Trigonal TaNb3Fe8 from first principles

The starting structure is a guess, made by putting other elements into another crystal's structure, and relaxing or resizing it with learned potentials.

Our DFT code relaxed the cell in r2SCAN, with our DFT code's soft PAW datasets, plane waves to 500 eV, Gaussian smearing of 0.1 eV. That geometry also served for mBEEF (VASP). A copy was also relaxed with the hybrid HSE06 (our DFT code) and PBEsol (VASP).

Computing times, on virtual CPUs of a shared AMD EPYC server
Method | k-points | One run
r2SCAN (our DFT code) | 7×7×7 | 2.1 min on 4 CPUs
r2SCAN (GPAW) | 7×7×7 | not given
PBEsol (VASP) | 7×7×7 | not given
mBEEF (VASP) | 7×7×7 | not given
r2SCAN (our DFT code, second run) | 7×7×7 | 2.3 min on 2 CPUs
HSE06 (our DFT code) | 7×7×7 | 4.5 min on 16 CPUs
One run is the wall time to compute the 12-atom cell from scratch, at fixed geometry with those k-points, plus any analysis of its bands, orbitals and charges, which differs between methods.

r2SCAN tends to overstate a metal's moments. HSE06 tends to make a metal's bands too wide and its moments too large, so a GGA is often nearer to measurement. mBEEF is a meta-GGA that was fitted to molecules, solids and adsorption together. The density of states is a broadened average over interpolated bands, and can be 20% or more from the value at the Fermi level itself. The spins were started parallel.

data_TaNb3Fe8
_symmetry_space_group_name_H-M 'R3m'
_symmetry_Int_Tables_number 160
_cell_length_a 4.868
_cell_length_b 4.868
_cell_length_c 23.85
_cell_angle_alpha 90
_cell_angle_beta 90
_cell_angle_gamma 120
loop_
_atom_site_label
_atom_site_fract_x
_atom_site_fract_y
_atom_site_fract_z
Fe1 0 0 0.3119
Fe2 0 0 0.8119
Fe3 0.3336 0.1668 0.2289
Fe4 0.5002 0.0004 0.0615
Nb1 0 0 0.1249
Nb2 0 0 0.4994
Nb3 0 0 0.6239
Ta1 0 0 0.9994

Method | Formation energy (eV/atom) | Spin moment per atom (μB) | Volume per atom (Å³) | Density of states within 0.4 eV of E_F (states/eV per atom)
r2SCAN | −0.035 | 1.46 | 13.60 | 0.96
HSE06 | 0.038 | 1.65 | 14.38 | 0.55
PBEsol | −0.206 | 0.59 | 12.45 | 1.33
mBEEF | n/a | 1.00 | n/a | 0.97

It has no band gap in r2SCAN, and the states at the Fermi level are mainly Fe d and Nb d. It has none in HSE06 either.